Relaxed structures from a DFT study of a free-standing (111) film of 5 cation layers cut from monoclinic (P21/c) HfO2; with 2 × (O replaced by 2 F) on each face per 49 Å² cell

They can include metastable forms, forms that only their symmetry keeps from distorting, and reference structures, such as a clean host or a free molecule. Many lattices were held, and may come from another functional. Learned potentials proposed many of the starting structures, and made any amorphous part.

A film (8 F, 20 Hf and 36 O atoms), relaxed in r2SCAN+rVV10:
64
Lattice="7.2621 0 0 -3.1046 6.6914 0 0 0 28.7" pbc="T T F"
F 3.946 4.479 7.011
F -0.574 3.399 7.239
F -1.109 6.151 7.521
O 1.596 5.404 7.919
F -0.259 0.881 8.016
O 3.508 1.948 8.185
Hf 5.008 0.551 8.705
Hf 1.744 1.097 8.701
Hf 3.225 4.138 8.742
Hf -0.147 4.563 8.696
O 1.307 3.093 9.172
O 5.185 4.318 9.429
O 0.089 6.602 9.692
O 2.963 5.865 9.933
O 5.57 1.641 10.321
O 1.097 0.929 10.626
O 3.284 3.215 10.792
O -0.076 4.334 10.968
Hf 5.24 3.399 11.328
Hf 1.402 2.913 11.473
Hf 6.498 0.215 11.617
Hf -0.466 6.4 11.73
O -2.365 5.457 12.074
O 1.493 6.562 12.261
O -0.464 2.192 12.453
O 2.311 1.445 12.76
O 1.897 3.961 13.139
O 4.655 3.217 13.405
O -0.389 5.491 13.647
O 3.465 6.642 13.834
Hf 1.571 5.669 14.221
Hf -2.316 5.175 14.277
Hf 2.819 2.522 14.423
Hf 6.194 2.028 14.479
O 4.3 1.055 14.866
O 0.892 2.206 15.053
O 3.111 4.48 15.295
O -1.394 3.736 15.561
O -1.808 6.252 15.94
O 0.967 5.505 16.247
O 6.273 1.135 16.439
O 2.869 2.24 16.626
Hf 0.969 1.297 16.97
Hf 4.372 0.791 17.083
Hf -0.899 4.783 17.227
Hf 2.525 4.298 17.372
O 0.579 3.363 17.732
O 4.481 4.481 17.908
O 2.511 0.077 18.074
O 2.195 6.055 18.379
O 4.803 1.831 18.767
O 0.414 1.095 19.008
O 2.581 3.379 19.272
O -0.804 4.604 19.528
Hf 5.862 0.454 19.995
Hf 0.65 3.134 20.005
Hf 4.54 3.558 19.958
Hf -1.241 6.6 19.999
O 4.257 5.749 20.514
F 3.867 0.124 20.684
O 6.169 2.292 20.781
F 1.612 1.545 21.179
F 1.077 4.297 21.462
F 3.82 3.217 21.689

A film (8 F, 20 Hf and 36 O atoms), relaxed in r2SCAN+rVV10:
64
Lattice="7.2621 0 0 -3.1046 6.6914 0 0 0 28.7" pbc="T T F"
F 3.944 4.495 7.018
F -0.576 3.418 7.244
F -1.112 6.169 7.526
O 1.594 5.423 7.926
F -0.262 0.899 8.022
O 3.505 1.966 8.194
Hf 5.006 0.569 8.712
Hf 1.741 1.115 8.707
Hf 3.223 4.157 8.749
Hf -0.151 4.58 8.702
O 1.304 3.111 9.179
O 5.183 4.335 9.437
O 0.086 6.619 9.697
O 2.961 5.885 9.94
O 5.566 1.658 10.33
O 1.094 0.946 10.632
O 3.28 3.238 10.801
O -0.08 4.351 10.979
Hf 5.236 3.414 11.339
Hf 1.399 2.931 11.482
Hf 6.495 0.231 11.626
Hf -0.471 6.417 11.732
O -2.368 5.475 12.082
O 1.49 6.578 12.268
O -0.463 2.203 12.464
O 2.317 1.464 12.76
O 1.88 3.971 13.154
O 4.654 3.232 13.412
O -0.396 5.529 13.658
O 3.46 6.652 13.85
Hf 1.564 5.69 14.226
Hf -2.314 5.187 14.286
Hf 2.811 2.518 14.434
Hf 6.204 2.04 14.496
O 4.303 1.08 14.895
O 0.905 2.191 15.074
O 3.102 4.478 15.291
O -1.371 3.757 15.548
O -1.835 6.244 15.976
O 0.968 5.538 16.25
O 6.268 1.184 16.468
O 2.865 2.237 16.687
Hf 0.964 1.279 17.032
Hf 4.39 0.822 17.132
Hf -0.92 4.767 17.247
Hf 2.485 4.313 17.315
O 0.592 3.373 17.702
O 4.452 4.43 17.867
O 2.536 0.019 18.112
O 2.267 6.073 18.324
O 4.861 1.848 18.884
O 0.466 1.133 19.058
O 2.516 3.516 19.32
O -0.86 4.444 19.563
Hf 4.436 3.637 19.937
Hf 0.68 3.049 19.996
Hf 5.7 0.28 20.067
Hf -1.127 6.536 20.076
O 4.233 5.69 20.524
O 0.78 6.584 20.669
F 6.282 2.073 21.008
F 1.662 1.516 21.189
F 0.899 3.984 21.641
F 3.98 3.03 21.682

A film (8 F, 20 Hf and 36 O atoms), relaxed in r2SCAN+rVV10:
64
Lattice="7.2621 0 0 -3.1046 6.6914 0 0 0 28.9" pbc="T T F"
F 3.949 4.484 6.984
F -0.573 3.399 7.212
F -1.108 6.153 7.491
O 1.598 5.408 7.89
F -0.256 0.883 7.988
O 3.512 1.952 8.157
Hf 5.012 0.555 8.677
Hf 1.748 1.101 8.668
Hf 3.229 4.143 8.715
Hf -0.146 4.566 8.666
O 1.31 3.096 9.143
O 5.187 4.322 9.402
O 0.09 6.606 9.66
O 2.964 5.869 9.905
O 5.575 1.647 10.291
O 1.098 0.931 10.593
O 3.286 3.216 10.765
O -0.074 4.338 10.937
Hf 5.242 3.402 11.304
Hf 1.401 2.915 11.438
Hf 6.504 0.222 11.587
Hf -0.467 6.403 11.694
O -2.362 5.459 12.041
O 1.494 6.568 12.222
O -0.461 2.198 12.428
O 2.307 1.446 12.729
O 1.898 3.963 13.104
O 4.656 3.223 13.38
O -0.386 5.498 13.611
O 3.47 6.644 13.793
Hf -2.307 5.177 14.248
Hf 1.578 5.677 14.169
Hf 2.814 2.525 14.387
Hf 6.209 2.034 14.469
O 4.296 1.058 14.833
O 0.897 2.212 15.04
O 3.108 4.493 15.26
O -1.383 3.748 15.538
O -1.799 6.268 15.908
O 0.959 5.494 16.19
O 6.284 1.091 16.392
O 2.861 2.26 16.587
Hf 4.339 0.797 17.022
Hf 0.97 1.293 16.984
Hf -0.868 4.848 17.19
Hf 2.492 4.304 17.3
O 0.597 3.374 17.702
O 4.468 4.468 17.821
O 2.509 0.116 18.064
O 2.148 6.054 18.335
O 4.902 1.905 18.597
O 0.396 1.145 19.037
O 2.606 3.349 19.245
O -0.817 4.632 19.393
Hf 4.56 3.629 19.711
Hf 5.848 0.495 19.897
Hf 0.616 3.172 19.942
Hf -1.259 6.573 20.183
O 4.118 5.671 20.36
F 3.895 0.398 20.578
O 6.017 2.427 20.731
F 1.525 1.692 21.178
F 1.252 4.436 21.241
F -1.035 5.807 21.916
